Relaxed structures from a DFT study of these cases, among others:
- a parallel bilayer of GaSe-type AlS on H-MoTe2 in AbA BccB stacking; sites lettered from the bottom, anions in capitals, strained to a common lattice
- a parallel bilayer of GaSe-type AlS on H-MoTe2 in AbA CaaC stacking; sites lettered from the bottom, anions in capitals, strained to a common lattice
- a parallel bilayer of GaSe-type AlS on H-MoTe2 midway between AbA BccB and AbA CaaC stacking; sites lettered from the bottom, anions in capitals, strained to a common lattice
- a parallel bilayer of GaSe-type AlS on H-MoTe2 in AbA AbbA stacking; sites lettered from the bottom, anions in capitals, strained to a common lattice
- a parallel bilayer of GaSe-type AlS on H-MoTe2 sliding from AbA BccB to AbA CaaC stacking; sites lettered from the bottom, anions in capitals, strained to a common lattice
- a parallel bilayer of GaSe-type AlS on H-MoTe2 with its upper layer shifted 1/6 of the cell's long diagonal from AbA AbbA stacking; sites lettered from the bottom, anions in capitals, strained to a common lattice
- a parallel bilayer of GaSe-type AlS on H-MoTe2 with its upper layer shifted 5/12 of the cell's long diagonal from AbA AbbA stacking; sites lettered from the bottom, anions in capitals, strained to a common lattice
- a parallel bilayer of GaSe-type AlS on H-MoTe2 with its upper layer shifted 7/12 of the cell's long diagonal from AbA AbbA stacking; sites lettered from the bottom, anions in capitals, strained to a common lattice

They can include metastable forms, forms that only their symmetry keeps from distorting, and reference structures, such as a clean host or a free molecule. Many lattices were held, and may come from another functional.

A free-standing sheet (2 Al, 1 Mo, 2 S and 2 Te atoms), relaxed in r2SCAN+rVV10:
7
Lattice="3.0718 -1.7735 0 3.0718 1.7735 0 0 0 26" pbc="T T F"
Te 0 0 6.812
Mo 2.048 0 8.605
Te 0 0 10.401
S 0 0 14.454
Al 2.048 0 15.508
Al 2.048 0 18.097
S 0 0 19.152

A free-standing sheet (2 Al, 1 Mo, 2 S and 2 Te atoms), relaxed in r2SCAN+rVV10 with the layers' lateral shift held:
7
Lattice="3.0718 -1.7735 0 3.0718 1.7735 0 0 0 26" pbc="T T F"
Te 0.003 0 6.953
Mo 2.048 0 8.747
Te 6.14 0 10.542
S 1.038 0 14.33
Al 3.083 0 15.384
Al 3.059 0 17.974
S 1.011 0 19.028

A free-standing sheet (2 Al, 1 Mo, 2 S and 2 Te atoms), relaxed in r2SCAN+rVV10:
7
Lattice="3.0718 -1.7735 0 3.0718 1.7735 0 0 0 26" pbc="T T F"
Te 0 0 7.119
Mo 2.048 0 8.913
Te 0 0 10.708
S 2.048 0 14.148
Al 4.096 0 15.203
Al 4.096 0 17.792
S 2.048 0 18.846

A free-standing sheet (2 Al, 1 Mo, 2 S and 2 Te atoms), relaxed in r2SCAN+rVV10 with the layers' lateral shift held:
7
Lattice="3.0718 -1.7735 0 3.0718 1.7735 0 0 0 26" pbc="T T F"
Te 6.142 0 7.091
Mo 2.048 0 8.885
Te 0.002 0 10.68
S 2.554 0 14.184
Al 4.604 0 15.238
Al 4.612 0 17.828
S 2.565 0 18.883

A free-standing sheet (2 Al, 1 Mo, 2 S and 2 Te atoms), relaxed in r2SCAN+rVV10 with the layers' lateral shift held:
7
Lattice="3.0718 -1.7735 0 3.0718 1.7735 0 0 0 26" pbc="T T F"
Te 0 0 7.057
Mo 2.048 0 8.851
Te 0 0 10.645
S 3.072 0 14.215
Al 5.12 0 15.27
Al 5.119 0 17.859
S 3.071 0 18.913

A free-standing sheet (2 Al, 1 Mo, 2 S and 2 Te atoms), relaxed in r2SCAN+rVV10 with the layers' lateral shift held:
7
Lattice="3.0718 -1.7735 0 3.0718 1.7735 0 0 0 26" pbc="T T F"
Te 0.001 0 7.07
Mo 2.048 0 8.864
Te 6.142 0 10.658
S 3.589 0 14.2
Al 5.636 0 15.255
Al 5.627 0 17.844
S 3.579 0 18.899

A free-standing sheet (2 Al, 1 Mo, 2 S and 2 Te atoms), relaxed in r2SCAN+rVV10:
7
Lattice="3.0718 -1.7735 0 3.0718 1.7735 0 0 0 26" pbc="T T F"
Te 0 0 7.087
Mo 2.048 0 8.882
Te 0 0 10.676
S 4.096 0 14.172
Al 0 0 15.226
Al 0 0 17.816
S 4.096 0 18.87

A free-standing sheet (2 Al, 1 Mo, 2 S and 2 Te atoms), relaxed in r2SCAN+rVV10 with the layers' lateral shift held:
7
Lattice="3.0718 -1.7735 0 3.0718 1.7735 0 0 0 26" pbc="T T F"
Te 6.141 0 6.945
Mo 2.047 0 8.739
Te 0.003 0 10.534
S 5.106 0 14.336
Al 1.013 0 15.39
Al 1.036 0 17.98
S 5.132 0 19.035

A free-standing sheet (2 Al, 1 Mo, 2 S and 2 Te atoms), relaxed in rev-vdW-DF2:
7
Lattice="3.0697 -1.7723 0 3.0697 1.7723 0 0 0 26" pbc="T T F"
Te 0 0 6.835
Mo 2.046 0 8.642
Te 0 0 10.452
S 0 0 14.393
Al 2.046 0 15.475
Al 2.046 0 18.065
S 0 0 19.145

A free-standing sheet (2 Al, 1 Mo, 2 S and 2 Te atoms), relaxed in rev-vdW-DF2 with the layers' lateral shift held:
7
Lattice="3.0697 -1.7723 0 3.0697 1.7723 0 0 0 26" pbc="T T F"
Te 0.003 0 6.969
Mo 2.047 0 8.776
Te 6.136 0 10.586
S 1.039 0 14.275
Al 3.082 0 15.356
Al 3.056 0 17.947
S 1.009 0 19.027

A free-standing sheet (2 Al, 1 Mo, 2 S and 2 Te atoms), relaxed in rev-vdW-DF2:
7
Lattice="3.0697 -1.7723 0 3.0697 1.7723 0 0 0 26" pbc="T T F"
Te 0 0 7.142
Mo 2.046 0 8.949
Te 0 0 10.759
S 2.046 0 14.088
Al 4.093 0 15.169
Al 4.093 0 17.761
S 2.046 0 18.841

A free-standing sheet (2 Al, 1 Mo, 2 S and 2 Te atoms), relaxed in rev-vdW-DF2 with the layers' lateral shift held:
7
Lattice="3.0697 -1.7723 0 3.0697 1.7723 0 0 0 26" pbc="T T F"
Te 6.138 0 7.112
Mo 2.047 0 8.919
Te 0.002 0 10.728
S 2.551 0 14.126
Al 4.6 0 15.207
Al 4.61 0 17.799
S 2.564 0 18.878

A free-standing sheet (2 Al, 1 Mo, 2 S and 2 Te atoms), relaxed in rev-vdW-DF2 with the layers' lateral shift held:
7
Lattice="3.0697 -1.7723 0 3.0697 1.7723 0 0 0 26" pbc="T T F"
Te 0 0 7.076
Mo 2.047 0 8.883
Te 0 0 10.693
S 3.071 0 14.157
Al 5.118 0 15.239
Al 5.115 0 17.83
S 3.069 0 18.91

A free-standing sheet (2 Al, 1 Mo, 2 S and 2 Te atoms), relaxed in rev-vdW-DF2 with the layers' lateral shift held:
7
Lattice="3.0697 -1.7723 0 3.0697 1.7723 0 0 0 26" pbc="T T F"
Te 0.001 0 7.088
Mo 2.047 0 8.896
Te 6.138 0 10.705
S 3.588 0 14.143
Al 5.634 0 15.225
Al 5.621 0 17.816
S 3.575 0 18.895

A free-standing sheet (2 Al, 1 Mo, 2 S and 2 Te atoms), relaxed in rev-vdW-DF2:
7
Lattice="3.0697 -1.7723 0 3.0697 1.7723 0 0 0 26" pbc="T T F"
Te 0 0 7.11
Mo 2.046 0 8.918
Te 0 0 10.726
S 4.093 0 14.112
Al 0 0 15.194
Al 0 0 17.784
S 4.093 0 18.864

A free-standing sheet (2 Al, 1 Mo, 2 S and 2 Te atoms), relaxed in rev-vdW-DF2 with the layers' lateral shift held:
7
Lattice="3.0697 -1.7723 0 3.0697 1.7723 0 0 0 26" pbc="T T F"
Te 6.136 0 6.963
Mo 2.046 0 8.77
Te 0.003 0 10.58
S 5.099 0 14.28
Al 1.01 0 15.361
Al 1.038 0 17.952
S 5.132 0 19.031

A free-standing sheet (2 Al, 1 Mo, 2 S and 2 Te atoms), relaxed in optB86b-vdW:
7
Lattice="3.0657 -1.77 0 3.0657 1.77 0 0 0 26" pbc="T T F"
Te 0 0 6.831
Mo 2.044 0 8.639
Te 0 0 10.449
S 0 0 14.391
Al 2.044 0 15.476
Al 2.044 0 18.066
S 0 0 19.149

A free-standing sheet (2 Al, 1 Mo, 2 S and 2 Te atoms), relaxed in optB86b-vdW with the layers' lateral shift held:
7
Lattice="3.0657 -1.77 0 3.0657 1.77 0 0 0 26" pbc="T T F"
Te 0.003 0 6.963
Mo 2.044 0 8.771
Te 6.128 0 10.582
S 1.038 0 14.274
Al 3.079 0 15.359
Al 3.051 0 17.95
S 1.007 0 19.032

A free-standing sheet (2 Al, 1 Mo, 2 S and 2 Te atoms), relaxed in optB86b-vdW:
7
Lattice="3.0657 -1.77 0 3.0657 1.77 0 0 0 26" pbc="T T F"
Te 0 0 7.132
Mo 2.044 0 8.94
Te 0 0 10.75
S 2.044 0 14.09
Al 4.088 0 15.175
Al 4.088 0 17.766
S 2.044 0 18.849

A free-standing sheet (2 Al, 1 Mo, 2 S and 2 Te atoms), relaxed in optB86b-vdW with the layers' lateral shift held:
7
Lattice="3.0657 -1.77 0 3.0657 1.77 0 0 0 26" pbc="T T F"
Te 6.13 0 7.102
Mo 2.044 0 8.91
Te 0.002 0 10.721
S 2.548 0 14.127
Al 4.594 0 15.212
Al 4.604 0 17.803
S 2.56 0 18.886

A free-standing sheet (2 Al, 1 Mo, 2 S and 2 Te atoms), relaxed in optB86b-vdW with the layers' lateral shift held:
7
Lattice="3.0657 -1.77 0 3.0657 1.77 0 0 0 26" pbc="T T F"
Te 0 0 7.067
Mo 2.044 0 8.876
Te 0 0 10.686
S 3.067 0 14.158
Al 5.111 0 15.243
Al 5.108 0 17.834
S 3.064 0 18.917

A free-standing sheet (2 Al, 1 Mo, 2 S and 2 Te atoms), relaxed in optB86b-vdW with the layers' lateral shift held:
7
Lattice="3.0657 -1.77 0 3.0657 1.77 0 0 0 26" pbc="T T F"
Te 0.001 0 7.079
Mo 2.044 0 8.888
Te 6.13 0 10.697
S 3.584 0 14.145
Al 5.627 0 15.23
Al 5.614 0 17.82
S 3.57 0 18.903

A free-standing sheet (2 Al, 1 Mo, 2 S and 2 Te atoms), relaxed in optB86b-vdW:
7
Lattice="3.0657 -1.77 0 3.0657 1.77 0 0 0 26" pbc="T T F"
Te 0 0 7.099
Mo 2.044 0 8.908
Te 0 0 10.717
S 4.088 0 14.115
Al 0 0 15.2
Al 0 0 17.79
S 4.088 0 18.873

A free-standing sheet (2 Al, 1 Mo, 2 S and 2 Te atoms), relaxed in optB86b-vdW with the layers' lateral shift held:
7
Lattice="3.0657 -1.77 0 3.0657 1.77 0 0 0 26" pbc="T T F"
Te 6.128 0 6.957
Mo 2.043 0 8.765
Te 0.003 0 10.576
S 5.092 0 14.278
Al 1.008 0 15.363
Al 1.037 0 17.954
S 5.125 0 19.037

A free-standing sheet (2 Al, 1 Mo, 2 S and 2 Te atoms), relaxed in LDA:
7
Lattice="3.0212 -1.7443 0 3.0212 1.7443 0 0 0 26" pbc="T T F"
Te 0 0 6.856
Mo 2.014 0 8.647
Te 0 0 10.44
S 0 0 14.379
Al 2.014 0 15.466
Al 2.014 0 18.041
S 0 0 19.125

A free-standing sheet (2 Al, 1 Mo, 2 S and 2 Te atoms), relaxed in LDA with the layers' lateral shift held:
7
Lattice="3.0212 -1.7443 0 3.0212 1.7443 0 0 0 26" pbc="T T F"
Te 0.002 0 7.004
Mo 2.014 0 8.796
Te 6.04 0 10.589
S 1.02 0 14.25
Al 3.031 0 15.337
Al 3.01 0 17.912
S 0.995 0 18.996

A free-standing sheet (2 Al, 1 Mo, 2 S and 2 Te atoms), relaxed in LDA:
7
Lattice="3.0212 -1.7443 0 3.0212 1.7443 0 0 0 26" pbc="T T F"
Te 0 0 7.226
Mo 2.014 0 9.016
Te 0 0 10.81
S 2.014 0 14.028
Al 4.028 0 15.116
Al 4.028 0 17.692
S 2.014 0 18.776

A free-standing sheet (2 Al, 1 Mo, 2 S and 2 Te atoms), relaxed in LDA with the layers' lateral shift held:
7
Lattice="3.0212 -1.7443 0 3.0212 1.7443 0 0 0 26" pbc="T T F"
Te 6.04 0 7.187
Mo 2.014 0 8.978
Te 0.002 0 10.771
S 2.51 0 14.071
Al 4.526 0 15.159
Al 4.538 0 17.735
S 2.524 0 18.819

A free-standing sheet (2 Al, 1 Mo, 2 S and 2 Te atoms), relaxed in LDA with the layers' lateral shift held:
7
Lattice="3.0212 -1.7443 0 3.0212 1.7443 0 0 0 26" pbc="T T F"
Te -0.001 0 7.144
Mo 2.014 0 8.935
Te 0 0 10.728
S 3.023 0 14.109
Al 5.037 0 15.197
Al 5.034 0 17.772
S 3.02 0 18.856

A free-standing sheet (2 Al, 1 Mo, 2 S and 2 Te atoms), relaxed in LDA with the layers' lateral shift held:
7
Lattice="3.0212 -1.7443 0 3.0212 1.7443 0 0 0 26" pbc="T T F"
Te 0.001 0 7.158
Mo 2.014 0 8.95
Te 6.041 0 10.742
S 3.533 0 14.093
Al 5.546 0 15.181
Al 5.531 0 17.756
S 3.517 0 18.84

A free-standing sheet (2 Al, 1 Mo, 2 S and 2 Te atoms), relaxed in LDA:
7
Lattice="3.0212 -1.7443 0 3.0212 1.7443 0 0 0 26" pbc="T T F"
Te 0 0 7.181
Mo 2.014 0 8.973
Te 0 0 10.766
S 4.028 0 14.061
Al 0 0 15.15
Al 0 0 17.724
S 4.028 0 18.808

A free-standing sheet (2 Al, 1 Mo, 2 S and 2 Te atoms), relaxed in LDA with the layers' lateral shift held:
7
Lattice="3.0212 -1.7443 0 3.0212 1.7443 0 0 0 26" pbc="T T F"
Te 6.04 0 6.999
Mo 2.014 0 8.79
Te 0.002 0 10.583
S 5.022 0 14.255
Al 0.996 0 15.342
Al 1.019 0 17.916
S 5.048 0 19

A free-standing sheet (2 Al, 1 Mo, 2 S and 2 Te atoms), relaxed in r2SCAN+rVV10 with the layers' lateral shift held:
7
Lattice="3.0718 -1.7735 0 3.0718 1.7735 0 0 0 26" pbc="T T F"
Te 3.072 1.77 7.02
Mo 2.048 0 8.813
Te 3.072 -1.77 10.608
S 3.072 0.429 14.269
Al 5.12 0.432 15.323
Al 5.119 0.456 17.914
S 3.071 0.456 18.968
